Relaxed structures from a DFT study of Sn(OtBu)4 adsorbed on α-cristobalite SiO2(101) with 4.9 single silanols per nm²

They can include metastable forms and reference structures, such as a clean host or a free molecule. Learned potentials proposed many of the starting structures, and made any amorphous part.

A slab (C16H52O68Si32Sn), relaxed in r2SCAN+rVV10 with the first 40 atoms held:
169
Lattice="12.8567 0 0 -2.0524 12.6918 0 0 0 32" pbc="T T F"
H 7.08 2.814 5
H 3.353 5.987 5
H -0.375 9.16 5
H 8.755 12.333 5
H 1.73 0.184 5.474
H 10.859 3.357 5.474
H 7.132 6.53 5.474
H 3.405 9.703 5.474
O 5.86 1.102 6.332
O 2.133 4.275 6.332
O 11.262 7.448 6.332
O 7.535 10.621 6.332
Si 6.589 2.542 6.355
Si 2.862 5.715 6.355
Si -0.866 8.888 6.355
Si 8.264 12.061 6.355
Si 2.254 0.294 6.843
O 9.267 0.518 6.773
Si 11.383 3.467 6.843
O 5.539 3.691 6.773
Si 7.656 6.64 6.843
O 1.812 6.864 6.773
Si 3.929 9.813 6.843
O 10.941 10.037 6.773
O 0 2.816 6.898
O 9.129 5.989 6.898
O 5.402 9.162 6.898
O 1.675 12.335 6.898
Si 5.232 0.017 7.345
O 2.383 1.84 7.29
Si 1.505 3.19 7.345
O 11.512 5.013 7.29
Si 10.634 6.363 7.345
O 7.785 8.186 7.29
Si 6.907 9.536 7.345
O 4.058 11.358 7.29
O 7.806 2.577 7.414
O 4.078 5.75 7.414
O 0.351 8.923 7.414
O 9.48 12.096 7.414
Si 9.107 1.718 7.848
O 10.406 2.676 7.863
Si 5.378 4.891 7.851
O 6.679 5.847 7.864
Si 1.65 8.065 7.852
O 2.952 9.02 7.864
Si 10.781 11.239 7.851
O -0.775 12.195 7.863
O 5.267 0.668 8.819
O 1.53 3.828 8.826
O 10.641 6.998 8.829
O 6.9 10.186 8.824
O 8.931 1.117 9.335
O 5.188 4.296 9.342
O 1.45 7.495 9.351
O 10.6 10.67 9.353
Si 4.584 0.408 10.249
O 0.042 2.19 10.242
O 5.457 8.535 10.245
O 1.752 11.679 10.198
Si 0.852 3.594 10.264
O 9.178 5.386 10.296
Si 9.984 6.791 10.287
Si 6.25 9.948 10.283
O 3.555 1.61 10.578
O -0.146 4.815 10.598
O 8.994 8.017 10.62
O 5.243 11.156 10.657
Si 9.393 1.365 10.866
Si 5.659 4.512 10.876
Si 1.944 7.698 10.881
Si 11.08 10.895 10.884
O 7.127 3.897 11.136
O 3.408 7.067 11.104
O -0.306 10.282 11.137
O 10.855 0.743 11.159
O 9.527 2.938 11.186
O 5.77 6.08 11.234
O -1.656 12.466 11.246
O 2.066 9.266 11.259
Si 1.245 10.651 11.349
O 5.716 0.419 11.399
Si 12.401 1.137 11.375
O 2.008 3.588 11.399
Si 8.672 4.293 11.384
O 11.163 6.796 11.395
Si 4.956 7.47 11.363
O 7.436 9.975 11.38
Si 3.336 2.726 11.732
O 8.317 0.629 11.819
O 4.601 3.729 11.824
Si -0.377 5.931 11.751
O 0.894 6.93 11.847
Si 8.761 9.136 11.773
O 10.034 10.134 11.848
Si 5.012 12.297 11.788
O -0.222 1.813 12.846
O 5.245 8.202 12.766
O 1.483 11.363 12.802
O 8.855 4.865 12.89
H 2.394 11.338 13.13
H 0.695 1.802 13.154
O 3.01 1.987 13.15
H 9.745 5.121 13.163
O -0.697 5.2 13.171
O 8.581 8.465 13.236
O 4.667 11.683 13.243
H 3.35 1.09 13.255
H -0.432 4.278 13.259
H 7.68 8.272 13.524
H 7.895 11.498 13.523
H 5.388 7.791 13.645
H 6.644 5.634 13.703
H 5.319 11.274 13.847
H 4.921 5.481 14.135
H 9.088 0.213 14.175
H 1.815 9.064 14.157
H 3.554 9.332 14.205
C 7.8 12.158 14.387
C 5.946 5.376 14.498
H 8.751 12.677 14.523
H 6.107 4.326 14.751
H 2.871 7.822 14.842
C 2.712 8.899 14.756
H 8.774 9.722 15.149
O 5.979 7.627 15.251
O 6.223 10.63 15.308
H 8.306 6.412 15.427
H 1.588 11.344 15.474
H 3.353 11.458 15.54
C 7.453 11.366 15.636
C 6.177 6.255 15.716
C 8.571 10.393 15.983
C 2.472 11.046 16.04
C 2.566 9.528 16.131
C 7.608 6.139 16.22
H 9.486 10.948 16.202
H 0.44 9.189 16.321
H 4.149 6.082 16.446
H 7.823 5.114 16.529
Sn 5.581 9.153 16.454
H 8.341 0.23 16.575
C 5.169 5.929 16.805
C 7.159 12.302 16.798
H 1.447 7.868 16.94
C 1.359 8.953 16.861
H 8.327 9.812 16.877
H 10.065 0.265 16.983
O 3.696 9.185 16.964
H 2.407 11.477 17.041
H 5.272 4.888 17.117
H 7.766 6.8 17.077
H 5.331 6.553 17.686
H 6.97 11.731 17.707
H 1.292 9.37 17.867
O 6.521 9.014 18.167
H 4.367 10.524 18.901
H 4.21 7.989 19.201
H 5.852 11.368 19.401
C 5.977 9.204 19.497
C 5.205 10.514 19.601
H 5.625 7.094 19.809
C 5.074 8.034 19.868
H 7.858 10.065 20.11
H 7.768 8.307 20.302
C 7.207 9.238 20.396
H 4.801 10.63 20.609
H 4.709 8.15 20.89
H 6.914 9.368 21.44

A slab (C16H52O68Si32Sn), relaxed in r2SCAN+rVV10 with the first 40 atoms held:
169
Lattice="12.8567 0 0 -2.0524 12.6918 0 0 0 32" pbc="T T F"
H 7.08 2.814 5
H 3.353 5.987 5
H -0.375 9.16 5
H 8.755 12.333 5
H 1.73 0.184 5.474
H 10.859 3.357 5.474
H 7.132 6.53 5.474
H 3.405 9.703 5.474
O 5.86 1.102 6.332
O 2.133 4.275 6.332
O 11.262 7.448 6.332
O 7.535 10.621 6.332
Si 6.589 2.542 6.355
Si 2.862 5.715 6.355
Si -0.866 8.888 6.355
Si 8.264 12.061 6.355
Si 2.254 0.294 6.843
O 9.267 0.518 6.773
Si 11.383 3.467 6.843
O 5.539 3.691 6.773
Si 7.656 6.64 6.843
O 1.812 6.864 6.773
Si 3.929 9.813 6.843
O 10.941 10.037 6.773
O 0 2.816 6.898
O 9.129 5.989 6.898
O 5.402 9.162 6.898
O 1.675 12.335 6.898
Si 5.232 0.017 7.345
O 2.383 1.84 7.29
Si 1.505 3.19 7.345
O 11.512 5.013 7.29
Si 10.634 6.363 7.345
O 7.785 8.186 7.29
Si 6.907 9.536 7.345
O 4.058 11.358 7.29
O 7.806 2.577 7.414
O 4.078 5.75 7.414
O 0.351 8.923 7.414
O 9.48 12.096 7.414
Si 1.649 8.066 7.846
Si 9.103 1.717 7.856
O 10.408 2.67 7.866
Si 5.377 4.895 7.857
O 6.684 5.843 7.864
O 2.953 9.02 7.864
Si 10.78 11.237 7.851
O -0.776 12.195 7.863
O 5.266 0.671 8.816
O 1.5 3.806 8.84
O 10.671 6.997 8.824
O 6.953 10.175 8.823
O 1.441 7.49 9.339
O 10.597 10.653 9.346
O 8.889 1.149 9.357
O 5.17 4.369 9.373
Si 4.585 0.411 10.247
O 9.237 5.309 10.24
O 5.53 8.458 10.193
O 1.731 11.695 10.192
O 0.056 2.184 10.33
Si 0.859 3.591 10.305
Si 10.017 6.732 10.268
Si 6.296 9.884 10.263
O 3.58 1.62 10.598
O 8.979 7.922 10.602
O 5.254 11.076 10.595
O -0.129 4.817 10.656
Si 9.36 1.318 10.898
Si 5.654 4.547 10.91
Si 1.95 7.715 10.857
Si 11.067 10.864 10.881
O 10.833 0.699 11.111
O 7.132 3.932 11.1
O 3.414 7.076 11.064
O -0.311 10.265 11.133
O 2.085 9.287 11.212
O 9.463 2.874 11.321
Si 1.235 10.654 11.337
O -1.688 12.429 11.258
O 5.743 0.387 11.375
Si 12.366 1.1 11.409
O 2.044 3.595 11.408
Si 8.684 4.282 11.37
O 5.756 6.094 11.38
O 11.168 6.764 11.398
Si 4.946 7.495 11.364
O 7.453 9.899 11.392
Si 4.999 12.197 11.732
O 8.321 0.504 11.842
Si 3.359 2.727 11.761
Si -0.343 5.956 11.797
O 0.914 6.971 11.844
Si 8.775 9.033 11.76
O 10.027 10.064 11.825
O 4.627 3.727 11.856
O 5.158 8.387 12.694
O 8.99 4.914 12.841
O 1.48 11.35 12.797
O 12.474 1.69 12.917
H 8.802 5.85 12.992
O 8.605 8.206 13.14
H 2.405 11.366 13.086
O 4.613 11.448 13.132
H 3.268 1.044 13.229
H 0.486 1.978 13.221
O 3.064 1.985 13.179
H 4.933 10.538 13.219
O -0.487 5.326 13.28
H 11.542 4.867 13.458
H 4.932 8.208 13.631
H 7.708 11.033 13.582
H 2.709 9.053 13.722
H 8.3 8.625 13.973
H 6.723 4.907 14.077
H 6.716 6.658 14.234
H 2.721 7.336 14.165
H 10 10.091 14.378
C 2.511 8.345 14.526
H 8.027 12.478 14.536
C 7.603 11.472 14.575
C 6.423 5.726 14.733
H 5.335 5.706 14.834
H 1.448 8.397 14.768
H 6.539 11.56 14.8
O 4.741 8.636 15.298
H 9.027 4.948 15.379
C 9.803 10.526 15.357
H 10.258 11.519 15.379
H 8.871 6.701 15.546
H 3.275 10.808 15.491
O 7.796 9.263 15.563
C 8.309 10.64 15.632
C 3.351 8.67 15.752
C 8.602 5.741 15.995
H 7.08 3.437 16.146
C 7.089 5.596 16.094
H 10.28 9.905 16.117
C 3.058 10.072 16.266
H 3.413 6.63 16.466
Sn 6.271 8.479 16.547
H 2.007 10.165 16.549
C 6.712 4.271 16.746
H 5.628 4.188 16.833
C 3.13 7.62 16.83
H 9.044 5.691 16.991
O 6.587 6.608 16.997
C 8.079 11.245 17.006
H 8.488 12.257 17.026
H 2.077 7.59 17.117
H 3.671 10.293 17.143
H 7.017 11.306 17.251
H 7.149 4.206 17.744
H 3.71 7.849 17.726
H 8.581 10.661 17.777
O 5.812 9.339 18.243
H 7.807 7.57 18.899
H 5.399 6.867 19.274
H 8.314 9.23 19.304
C 7.65 8.411 19.58
C 6.194 8.859 19.556
C 5.281 7.707 19.961
H 4.239 8.03 19.956
H 6.638 10.881 20.166
H 4.953 10.399 20.416
C 5.988 10.06 20.471
H 7.926 8.079 20.583
H 5.527 7.363 20.968
H 6.216 9.796 21.505

A slab (C16H52O68Si32Sn), relaxed in r2SCAN+rVV10 with the first 40 atoms held:
169
Lattice="12.8567 0 0 -2.0524 12.6918 0 0 0 32" pbc="T T F"
H 7.08 2.814 5
H 3.353 5.987 5
H -0.375 9.16 5
H 8.755 12.333 5
H 1.73 0.184 5.474
H 10.859 3.357 5.474
H 7.132 6.53 5.474
H 3.405 9.703 5.474
O 5.86 1.102 6.332
O 2.133 4.275 6.332
O 11.262 7.448 6.332
O 7.535 10.621 6.332
Si 6.589 2.542 6.355
Si 2.862 5.715 6.355
Si -0.866 8.888 6.355
Si 8.264 12.061 6.355
Si 2.254 0.294 6.843
O 9.267 0.518 6.773
Si 11.383 3.467 6.843
O 5.539 3.691 6.773
Si 7.656 6.64 6.843
O 1.812 6.864 6.773
Si 3.929 9.813 6.843
O 10.941 10.037 6.773
O 0 2.816 6.898
O 9.129 5.989 6.898
O 5.402 9.162 6.898
O 1.675 12.335 6.898
Si 5.232 0.017 7.345
O 2.383 1.84 7.29
Si 1.505 3.19 7.345
O 11.512 5.013 7.29
Si 10.634 6.363 7.345
O 7.785 8.186 7.29
Si 6.907 9.536 7.345
O 4.058 11.358 7.29
O 7.806 2.577 7.414
O 4.078 5.75 7.414
O 0.351 8.923 7.414
O 9.48 12.096 7.414
Si 9.105 1.716 7.848
Si 10.781 11.24 7.849
O 10.405 2.675 7.864
Si 5.378 4.89 7.853
O 6.679 5.848 7.864
Si 1.65 8.066 7.852
O 2.954 9.018 7.864
O -0.775 12.196 7.863
O 5.274 0.688 8.806
O 1.531 3.828 8.826
O 10.639 7.006 8.827
O 6.897 10.161 8.837
O 8.926 1.095 9.328
O 5.199 4.301 9.348
O 10.597 10.671 9.349
O 1.441 7.508 9.355
Si 4.587 0.414 10.231
O 0.032 2.201 10.245
O 1.771 11.677 10.152
Si 0.856 3.596 10.266
O 9.173 5.385 10.269
Si 9.978 6.791 10.282
O 5.453 8.531 10.302
Si 6.256 9.938 10.304
O 3.544 1.604 10.563
O -0.133 4.826 10.601
O 8.989 8.013 10.635
O 5.253 11.153 10.666
Si 9.391 1.346 10.857
Si 5.663 4.503 10.887
Si 1.936 7.718 10.883
Si 11.086 10.903 10.875
O 9.533 2.924 11.144
O 3.392 7.069 11.1
O -0.296 10.296 11.116
O 10.855 0.729 11.153
O 7.138 3.907 11.158
O -1.649 12.474 11.234
O 5.758 6.069 11.264
O 2.069 9.284 11.266
Si 1.253 10.676 11.324
O 5.725 0.436 11.372
Si 12.398 1.138 11.372
O 2.013 3.585 11.4
Si 8.694 4.284 11.363
O 11.155 6.788 11.392
Si 4.935 7.452 11.398
O 7.436 9.961 11.409
Si 3.335 2.709 11.729
Si -0.376 5.942 11.749
O 8.319 0.622 11.825
O 4.607 3.706 11.825
Si 8.776 9.136 11.79
O 10.043 10.142 11.84
Si 5.002 12.299 11.787
O 0.881 6.956 11.852
O 1.486 11.447 12.747
O -0.231 1.808 12.845
O 8.948 4.846 12.862
O 5.153 8.117 12.853
O 3.009 1.954 13.137
H 9.86 5.045 13.111
H 2.391 11.408 13.095
H 3.298 1.035 13.202
H 0.684 1.784 13.161
O -0.691 5.212 13.173
O 4.604 11.693 13.231
H -0.396 4.3 13.273
O 8.65 8.478 13.26
H 6.736 5.509 13.593
H 5.575 7.665 13.612
H 7.79 8.251 13.636
H 7.771 11.46 13.609
H 5.199 11.218 13.845
H 1.542 9.158 14.114
H 3.299 9.303 14.07
H 8.9 0.14 14.249
H 5.214 5.186 14.458
C 6.303 5.208 14.544
H 1.851 6.624 14.502
H 3.599 6.842 14.501
C 7.618 12.098 14.481
C 2.427 9.311 14.732
H 8.549 12.635 14.673
H 6.652 4.196 14.756
H 8.745 6.468 14.903
C 2.71 6.857 15.134
O 6.355 7.506 15.175
H 8.651 9.691 15.249
H 2.345 10.289 15.212
O 6.047 10.498 15.292
C 6.737 6.166 15.64
C 7.234 11.27 15.697
C 8.247 6.18 15.827
C 2.535 8.224 15.781
H 2.801 6.08 15.895
H 8.603 5.189 16.116
H 0.413 8.003 16.113
C 8.375 10.338 16.081
Sn 5.521 8.895 16.325
H 9.252 10.929 16.354
H 8.016 0.066 16.605
H 8.521 6.89 16.611
C 1.311 8.229 16.69
O 3.64 8.508 16.669
H 4.954 5.913 16.846
C 6.039 5.835 16.948
C 6.851 12.175 16.858
H 8.117 9.734 16.957
H 9.719 0.173 17.083
H 6.275 4.812 17.247
H 1.191 9.207 17.158
H 1.42 7.478 17.474
H 6.375 6.501 17.746
H 6.651 11.583 17.752
O 6.258 9 18.137
H 3.737 10.024 18.511
H 4.111 7.543 18.944
H 4.965 11.203 19.033
C 4.484 10.254 19.274
C 5.512 9.133 19.372
C 4.829 7.816 19.719
H 5.565 7.017 19.821
H 3.964 10.372 20.227
H 7.068 10.413 20.154
C 6.575 9.475 20.411
H 7.329 8.687 20.451
H 4.294 7.908 20.666
H 6.122 9.576 21.4

A slab (C16H52O68Si32Sn), relaxed in r2SCAN+rVV10 with the first 40 atoms held:
169
Lattice="12.8567 0 0 -2.0524 12.6918 0 0 0 32" pbc="T T F"
H 7.08 2.814 5
H 3.353 5.987 5
H -0.375 9.16 5
H 8.755 12.333 5
H 1.73 0.184 5.474
H 10.859 3.357 5.474
H 7.132 6.53 5.474
H 3.405 9.703 5.474
O 5.86 1.102 6.332
O 2.133 4.275 6.332
O 11.262 7.448 6.332
O 7.535 10.621 6.332
Si 6.589 2.542 6.355
Si 2.862 5.715 6.355
Si -0.866 8.888 6.355
Si 8.264 12.061 6.355
Si 2.254 0.294 6.843
O 9.267 0.518 6.773
Si 11.383 3.467 6.843
O 5.539 3.691 6.773
Si 7.656 6.64 6.843
O 1.812 6.864 6.773
Si 3.929 9.813 6.843
O 10.941 10.037 6.773
O 0 2.816 6.898
O 9.129 5.989 6.898
O 5.402 9.162 6.898
O 1.675 12.335 6.898
Si 5.232 0.017 7.345
O 2.383 1.84 7.29
Si 1.505 3.19 7.345
O 11.512 5.013 7.29
Si 10.634 6.363 7.345
O 7.785 8.186 7.29
Si 6.907 9.536 7.345
O 4.058 11.358 7.29
O 7.806 2.577 7.414
O 4.078 5.75 7.414
O 0.351 8.923 7.414
O 9.48 12.096 7.414
Si 9.107 1.72 7.848
Si 10.777 11.239 7.848
O 10.407 2.677 7.863
Si 5.376 4.892 7.857
O 6.681 5.844 7.865
Si 1.649 8.067 7.856
O 2.956 9.017 7.864
O -0.774 12.191 7.864
O 5.28 0.628 8.839
O 1.53 3.841 8.817
O 10.635 6.984 8.835
O 6.953 10.159 8.826
O 8.931 1.137 9.343
O 10.557 10.672 9.342
O 5.166 4.336 9.362
O 1.434 7.537 9.368
O 0.077 2.158 10.211
O 1.759 11.644 10.233
Si 4.625 0.354 10.286
Si 0.856 3.578 10.251
O 9.175 5.362 10.309
Si 9.981 6.767 10.293
O 5.479 8.505 10.258
Si 6.28 9.916 10.265
O 3.61 1.571 10.61
O -0.161 4.778 10.601
O 8.984 7.991 10.628
O 5.261 11.134 10.554
Si 9.405 1.366 10.872
Si 5.638 4.517 10.903
Si 1.922 7.699 10.905
Si 11.065 10.873 10.864
O -0.326 10.229 11.043
O 10.876 0.758 11.139
O 7.105 3.888 11.12
O 3.397 7.079 11.083
O 9.505 2.929 11.247
O -1.648 12.438 11.247
O 5.743 6.072 11.329
O 5.761 0.322 11.439
Si 12.428 1.124 11.359
O 2.022 3.573 11.37
Si 8.642 4.288 11.405
O 11.16 6.766 11.4
Si 4.935 7.468 11.385
O 2.035 9.25 11.372
O 7.426 9.932 11.403
Si 1.197 10.633 11.371
Si 3.331 2.7 11.733
O 8.354 0.582 11.817
O 4.592 3.709 11.847
Si -0.386 5.893 11.758
O 0.888 6.887 11.848
Si 8.77 9.11 11.788
O 10.029 10.121 11.844
Si 5.083 12.207 11.758
O -0.184 1.818 12.819
O 1.323 11.421 12.796
O 8.764 4.884 12.907
O 5.191 8.102 12.861
H 5.084 9.056 12.98
H 0.737 1.809 13.12
O 2.944 1.964 13.139
O 4.996 11.365 13.134
H -0.458 4.225 13.246
H 9.642 5.13 13.223
O -0.696 5.156 13.175
H 3.277 1.065 13.259
O 8.632 8.445 13.256
H 7.985 11.925 13.321
H 7.838 7.926 13.421
H 1.888 11.048 13.481
H 5.52 2.356 13.714
H 5.537 11.65 13.915
H 9.347 1.553 14.061
H 7.109 1.783 14.214
H 3.051 9.581 14.162
H 9.484 12.108 14.235
C 8.445 11.776 14.298
H 5.677 0.737 14.4
C 6.046 1.769 14.465
H 8.435 10.711 14.533
C 9.776 1.367 15.047
H 10.802 1.74 15.042
C 2.557 9.378 15.116
H 1.563 9.832 15.131
H 5.658 4.407 15.229
H 2.434 8.297 15.199
H 5.31 9.538 15.305
O 6.335 12.076 15.335
C 7.708 12.57 15.364
H 3.704 2.737 15.578
H 7.309 3.886 15.591
H 9.203 1.93 15.789
C 5.817 2.345 15.854
C 6.267 3.8 15.902
O 3.466 11.358 16.032
C 4.792 9.303 16.236
H 4.066 1.149 16.269
C 4.358 2.204 16.269
H 4.725 8.217 16.322
C 3.401 9.928 16.259
C 8.31 12.305 16.736
Sn 4.96 12.432 16.716
H 9.365 12.585 16.742
O 6.633 1.655 16.832
H 6.168 4.191 16.916
H 8.226 11.248 16.995
H 5.394 9.66 17.078
H 4.215 2.603 17.275
H 9.857 0.198 17.509
C 2.724 9.674 17.601
H 1.758 10.18 17.636
H 2.566 8.605 17.759
H 3.35 10.051 18.412
O 5.527 11.804 18.482
H 5.571 0.908 19.006
H 7.96 1.749 18.959
H 9.244 0.788 19.729
H 3.155 12.007 19.712
C 5.259 12.518 19.71
C 5.836 0.203 19.798
C 8.191 1.069 19.782
H 8.026 1.604 20.72
H 4.999 10.643 20.749
H 6.669 11.229 20.71
H 5.619 0.684 20.754
C 5.627 11.533 20.813
H 5.489 11.99 21.794

A slab (C16H52O68Si32Sn), relaxed in r2SCAN+rVV10 with the first 40 atoms held:
169
Lattice="12.8567 0 0 -2.0524 12.6918 0 0 0 32" pbc="T T F"
H 7.08 2.814 5
H 3.353 5.987 5
H -0.375 9.16 5
H 8.755 12.333 5
H 1.73 0.184 5.474
H 10.859 3.357 5.474
H 7.132 6.53 5.474
H 3.405 9.703 5.474
O 5.86 1.102 6.332
O 2.133 4.275 6.332
O 11.262 7.448 6.332
O 7.535 10.621 6.332
Si 6.589 2.542 6.355
Si 2.862 5.715 6.355
Si -0.866 8.888 6.355
Si 8.264 12.061 6.355
Si 2.254 0.294 6.843
O 9.267 0.518 6.773
Si 11.383 3.467 6.843
O 5.539 3.691 6.773
Si 7.656 6.64 6.843
O 1.812 6.864 6.773
Si 3.929 9.813 6.843
O 10.941 10.037 6.773
O 0 2.816 6.898
O 9.129 5.989 6.898
O 5.402 9.162 6.898
O 1.675 12.335 6.898
Si 5.232 0.017 7.345
O 2.383 1.84 7.29
Si 1.505 3.19 7.345
O 11.512 5.013 7.29
Si 10.634 6.363 7.345
O 7.785 8.186 7.29
Si 6.907 9.536 7.345
O 4.058 11.358 7.29
O 7.806 2.577 7.414
O 4.078 5.75 7.414
O 0.351 8.923 7.414
O 9.48 12.096 7.414
Si 9.106 1.719 7.848
Si 10.776 11.237 7.848
O 10.408 2.675 7.864
Si 5.38 4.893 7.854
O 6.681 5.848 7.863
Si 1.65 8.066 7.856
O 2.954 9.02 7.864
O -0.775 12.189 7.865
O 5.229 0.633 8.845
O 1.534 3.818 8.831
O 10.652 7.01 8.82
O 6.953 10.174 8.818
O 8.908 1.142 9.341
O 10.541 10.659 9.336
O 5.21 4.327 9.36
O 1.458 7.51 9.362
O 9.233 5.316 10.238
O 5.491 8.5 10.225
Si 4.616 0.378 10.317
O 0.119 2.124 10.252
Si 0.889 3.549 10.281
Si 9.991 6.747 10.261
Si 6.275 9.917 10.251
O 1.747 11.671 10.307
O -0.144 4.743 10.629
O 8.96 7.934 10.615
O 5.249 11.123 10.551
O 3.608 1.577 10.722
Si 9.415 1.334 10.866
Si 5.695 4.545 10.893
Si 1.938 7.692 10.9
Si 11.064 10.821 10.857
O -0.329 10.17 11.005
O 10.888 0.707 11.061
O 7.162 3.924 11.148
O 3.416 7.082 11.112
O 9.539 2.896 11.26
O 5.808 6.109 11.276
O 2.037 9.242 11.342
O -1.642 12.381 11.268
O 5.793 0.359 11.425
Si 12.427 1.066 11.356
O 2.052 3.566 11.403
Si 8.716 4.279 11.38
O 11.168 6.774 11.37
Si 4.957 7.476 11.369
O 7.433 9.945 11.377
Si 1.178 10.609 11.397
Si -0.384 5.897 11.74
Si 8.74 9.073 11.749
Si 5.087 12.205 11.747
O 8.377 0.552 11.821
Si 3.394 2.75 11.818
O 4.641 3.777 11.846
O 0.901 6.871 11.836
O 10.026 10.05 11.829
O -0.257 1.724 12.839
O 8.959 4.956 12.845
O 5.129 8.184 12.827
O 1.306 11.204 12.898
H 9.88 4.951 13.148
H 1.25 12.151 13.06
O -0.782 5.215 13.167
H 6.028 8.206 13.182
O 8.383 8.382 13.176
H 4.702 10.538 13.189
O 5.006 11.452 13.175
H 0.584 1.548 13.274
O 3.159 2.053 13.264
H -0.337 4.395 13.409
H 8.74 7.508 13.364
H 6.773 1.838 13.508
H 2.673 4.966 13.51
H 3.312 2.565 14.091
H 5.637 2.941 14.259
C 6.565 2.384 14.429
H 1.936 6.292 14.402
H 1.08 3.286 14.497
C 2.687 5.501 14.46
H 7.371 3.103 14.589
H 3.669 5.963 14.584
H 3.379 12.538 14.553
H 8.007 0.081 15.032
H 7.88 6.275 15.065
C 5.295 0.453 15.448
H 4.341 0.979 15.372
C 1.08 3.823 15.448
H 6.804 7.641 15.411
H 0.241 4.52 15.467
C 6.439 1.444 15.621
C 2.395 4.569 15.627
O 3.424 3.531 15.661
C 7.756 0.724 15.876
C 7.514 6.94 15.85
H 8.557 1.451 16.025
H 0.944 3.094 16.249
O 5.761 5.428 16.233
H 8.35 7.51 16.261
H 3.198 12.479 16.313
H 7.675 0.109 16.774
O 6.191 2.209 16.822
H 8.198 4.442 16.773
Sn 4.992 3.748 16.866
C 2.358 5.362 16.927
H 1.556 6.1 16.881
C 6.826 6.111 16.926
H 3.291 5.912 17.082
C 7.804 5.116 17.538
H 5.504 7.695 17.552
H 2.184 4.714 17.787
H 8.641 5.637 18.007
C 6.215 7 18.003
H 4.025 1.348 18.165
H 7.318 4.514 18.314
H 6.987 7.579 18.515
H 2.539 2.215 18.626
H 5.689 6.391 18.741
O 4.535 3.98 18.758
C 3.478 1.798 18.999
H 6.212 1.927 19.275
H 3.24 0.998 19.703
C 4.314 2.884 19.669
C 5.659 2.33 20.125
H 2.598 3.897 20.504
H 6.25 3.125 20.584
C 3.554 3.495 20.84
H 5.523 1.534 20.86
H 4.135 4.308 21.277
H 3.368 2.745 21.611

The free adsorbate (C16H36O4Sn), relaxed in r2SCAN+rVV10:
57
C16H36O4Sn
Sn 0.001 -0.005 -0.152
C 2.107 -2.908 -0.289
C 0.761 -2.786 -0.997
C 0.763 -3.574 -2.302
C -0.372 -3.256 -0.092
O 0.556 -1.418 -1.389
H 2.317 -3.947 -0.025
H 2.11 -2.311 0.626
H 2.904 -2.549 -0.942
H -0.197 -3.466 -2.808
H 1.546 -3.198 -2.962
H 0.944 -4.634 -2.113
H -0.264 -4.314 0.153
H -1.337 -3.106 -0.579
H -0.37 -2.7 0.851
C -3.006 1.966 -0.535
C -2.904 0.455 -0.717
C -2.518 0.108 -2.15
C -4.209 -0.229 -0.333
O -1.925 -0.061 0.209
H -3.774 2.385 -1.188
H -2.052 2.441 -0.773
H -3.267 2.2 0.499
H -3.292 0.432 -2.849
H -2.38 -0.969 -2.259
H -1.589 0.613 -2.436
H -5.03 0.125 -0.959
H -4.118 -1.31 -0.453
H -4.449 -0.017 0.71
C 1.642 3.105 -2.474
C 1.726 2.196 -1.254
C 2.109 2.99 -0.01
C 2.725 1.07 -1.492
O 0.394 1.674 -1.082
H 0.894 3.881 -2.309
H 1.351 2.527 -3.352
H 2.604 3.581 -2.669
H 3.075 3.481 -0.142
H 1.355 3.752 0.195
H 2.179 2.325 0.854
H 2.806 0.429 -0.607
H 3.72 1.473 -1.691
H 2.418 0.454 -2.338
C -0.254 1.509 2.788
C 0.412 0.138 2.833
C -0.591 -0.933 3.247
C 1.606 0.155 3.78
O 0.968 -0.202 1.545
H -1.107 1.499 2.103
H 0.455 2.27 2.461
H -0.628 1.788 3.775
H -0.109 -1.912 3.261
H -0.985 -0.729 4.245
H -1.43 -0.959 2.548
H 2.326 0.912 3.465
H 2.102 -0.817 3.775
H 1.286 0.379 4.799
